Relaxed point defects in Cu2ZnSiSe2S2 (C2)

Each is one defect in a periodic cell, named by the atoms that it adds and removes. Nearby atoms may have rearranged, and its site needn't be the most stable one. Unless it was free, the lattice is the bulk crystal's, which may come from another functional.

V in place of one Cu atom (Cu11S12Se12Si6VZn6, charge -3, atomic moments summing to 2.4 μB), loosely relaxed in r2SCAN:
48
Lattice="3.6393 -8.0449 4.8307 3.6393 8.0449 4.8307 -4.7273 0 9.6497" pbc="T T T"
S 0.315 1.463 1.88
Cu 1.028 -2.639 3.404
Cu 1.344 2.579 3.55
Se -0.697 -1.204 4.209
Zn 3.52 -5.307 4.742
Zn 3.608 5.218 4.86
Se 1.708 -3.814 5.421
Se 1.91 1.311 5.484
Cu 0.036 0.009 6.19
S 4.19 -1.483 6.629
S -1.796 1.259 6.652
S 4.167 3.878 6.686
Si 2.47 -2.597 7.217
Si 2.449 2.684 7.187
Si 2.364 -7.926 7.28
S 0.755 -1.423 7.801
S 0.846 3.991 7.757
Cu -0.903 2.695 8.135
Cu 4.93 -0.067 8.226
Si -3.26 0.728 8.217
Cu -0.933 -2.844 8.362
Se -2.939 -1.562 8.77
Se 3.116 -3.974 8.943
Se 3.144 1.396 8.97
Zn 1.317 -0.107 9.684
Zn 1.015 5.39 9.704
Zn 1.179 -5.349 9.762
Se 5.459 -1.223 10.303
Se -0.46 1.499 10.278
Se -0.517 -3.785 10.518
V -2.626 0.23 10.521
Cu 3.705 -2.759 10.911
Cu 3.629 2.682 10.958
S 1.98 -1.429 11.439
S 1.827 3.961 11.485
Si 0.149 2.76 12.108
S -2.273 -1.123 12.33
Si 0.207 -2.325 12.445
S 4.321 1.341 12.635
S -1.628 3.882 12.613
Cu 2.614 -0.096 13.129
Se 0.861 -4.111 13.84
Se 0.8 1.407 13.802
Zn -0.718 -0.611 13.986
Se 2.965 -1.207 15.161
Cu 1.327 -2.776 15.773
Cu 1.337 2.73 15.772
S 1.942 1.316 17.433

V in place of one Cu atom (Cu11S12Se12Si6VZn6, charge -1, atomic moments summing to 0.9 μB), loosely relaxed in r2SCAN:
48
Lattice="3.6393 -8.0449 4.8307 3.6393 8.0449 4.8307 -4.7273 0 9.6497" pbc="T T T"
S 0.58 1.171 1.858
Cu 1.34 2.597 3.438
Cu 1.245 -2.728 3.555
Se -0.551 -1.283 4.212
Zn 3.642 5.308 4.834
Zn 3.692 0.006 4.972
Se 1.827 -3.993 5.533
Se 1.789 1.444 5.53
Cu -0.012 -0.031 6.208
S -1.811 1.252 6.692
S 4.18 3.973 6.702
S 4.221 -1.445 6.755
Si 2.49 -2.625 7.24
Si 2.461 -8.019 7.268
Si 2.464 2.791 7.259
S 0.784 -1.429 7.8
S 0.715 3.915 7.807
Cu -0.99 -2.815 8.25
Cu 5.004 -0.033 8.332
Cu -1.159 2.68 8.344
Se -2.862 -1.315 8.891
Se 3.181 -3.976 8.975
Se 3.236 1.486 8.975
Zn 1.439 0.008 9.62
Zn 1.186 5.315 9.638
Zn 1.308 -5.404 9.69
Se -0.58 -3.989 10.298
Se -0.481 1.444 10.303
Se 5.409 -1.288 10.354
Cu 3.572 -2.756 11.01
V -2.166 -0.264 11.035
Cu 3.636 2.665 11.059
Si -0.333 -1.852 11.182
S 1.815 -1.384 11.433
S 1.804 3.939 11.457
Si 0.074 -7.963 11.992
Si 0.115 2.771 12.094
S 4.42 1.26 12.649
S -1.599 3.938 12.651
S -1.637 -1.484 12.962
Cu 2.578 -0.021 13.069
Se 0.779 -3.899 13.768
Se 0.806 1.44 13.839
Zn -0.871 -5.354 14.481
Se 2.978 -1.269 15.121
Cu 1.22 -2.848 15.797
Cu 1.243 2.66 15.877
S 2.049 1.271 17.482

V in place of one Cu atom (Cu11S12Se12Si6VZn6, charge +1, atomic moments summing to 2.5 μB), loosely relaxed in r2SCAN:
48
Lattice="3.6393 -8.0449 4.8307 3.6393 8.0449 4.8307 -4.7273 0 9.6497" pbc="T T T"
S 0.321 1.43 1.78
Cu 1.323 -2.577 3.419
Cu 1.314 2.601 3.428
Se -0.511 -1.2 4.124
Zn 3.629 5.304 4.846
Zn 3.694 -0.027 4.917
Se 1.718 -3.86 5.448
Se 1.788 1.417 5.488
Cu -0.026 -0.024 6.189
S 4.19 -1.441 6.709
S -1.825 1.267 6.681
S 4.174 3.963 6.7
Si 2.46 -2.616 7.234
Si 2.468 2.752 7.245
S 0.752 -1.422 7.793
S 0.755 3.936 7.801
Cu -1.049 -2.712 8.309
Cu 4.926 -0.022 8.306
Cu -1.023 2.626 8.301
Se 3.145 -3.971 8.962
Se -2.856 -1.256 8.993
Se 3.137 1.426 8.995
Zn 1.278 -5.424 9.644
Zn 1.28 5.315 9.649
Zn 1.319 -0.098 9.652
Se -0.559 -3.946 10.325
Se 5.396 -1.264 10.306
Se -0.546 1.415 10.335
Cu 3.633 -2.764 10.983
Cu 3.611 2.69 10.99
V -2.51 0.016 11.183
S 1.873 -1.439 11.518
S 1.804 3.957 11.52
Si 5.986 0.088 12.049
Si 0.092 -7.946 12.058
Si 0.22 -2.682 12.062
Si 0.115 2.762 12.104
S 4.311 1.288 12.618
S -1.612 3.934 12.639
S -1.469 -1.485 12.704
Cu 2.566 -0.046 13.156
Se 0.829 -3.973 13.841
Se 0.798 1.434 13.84
Zn -1.179 -5.284 14.33
Se 3.064 -1.268 15.177
Cu 1.249 2.689 15.842
Cu 1.266 -2.719 15.856
S 1.998 1.259 17.428

V in place of one Cu atom (Cu11S12Se12Si6VZn6, charge +3, atomic moments summing to 0.9 μB), relaxed in r2SCAN:
48
Lattice="3.6393 -8.0449 4.8307 3.6393 8.0449 4.8307 -4.7273 0 9.6497" pbc="T T T"
S 0.473 1.286 1.862
Cu 1.313 2.641 3.449
Cu 1.316 -2.623 3.463
Se -0.512 -1.25 4.182
Zn 3.649 0.005 4.933
Zn 3.6 5.241 4.885
Se 1.78 -3.925 5.45
Se 1.766 1.439 5.508
Cu -0.029 -0.012 6.198
S 4.189 -1.423 6.701
S -1.825 1.28 6.686
S 4.191 3.934 6.72
Si 2.473 -2.633 7.221
Si 2.46 2.76 7.263
S 0.747 -1.445 7.768
S 0.742 3.946 7.828
Cu -1.042 -2.725 8.326
Cu 4.912 -0.029 8.328
Cu -1.063 2.672 8.287
Se 3.15 -3.961 8.973
Se -2.872 -1.28 8.98
Se 3.135 1.434 9.015
Zn 1.286 -5.428 9.636
Zn 1.361 -0.136 9.601
Zn 1.272 5.305 9.681
Se -0.578 -3.961 10.326
Se 5.404 -1.288 10.315
Se -0.523 1.44 10.3
Cu 3.619 -2.763 11.005
V -2.373 0.012 11.008
Cu 3.623 2.694 11.002
S 1.842 -1.427 11.505
S 1.823 3.943 11.539
Si 0.087 -7.94 12.036
Si 0.168 -2.648 12.042
Si 6.016 0.018 12.093
Si 0.122 2.764 12.134
S 4.359 1.271 12.617
S -1.611 3.938 12.634
S -1.571 -1.424 12.668
Cu 2.579 -0.03 13.12
Se 0.795 -3.923 13.841
Se 0.794 1.414 13.845
Zn -1.097 -5.362 14.399
Se 3.055 -1.255 15.157
Cu 1.261 -2.688 15.868
Cu 1.258 2.649 15.86
S 2 1.247 17.471
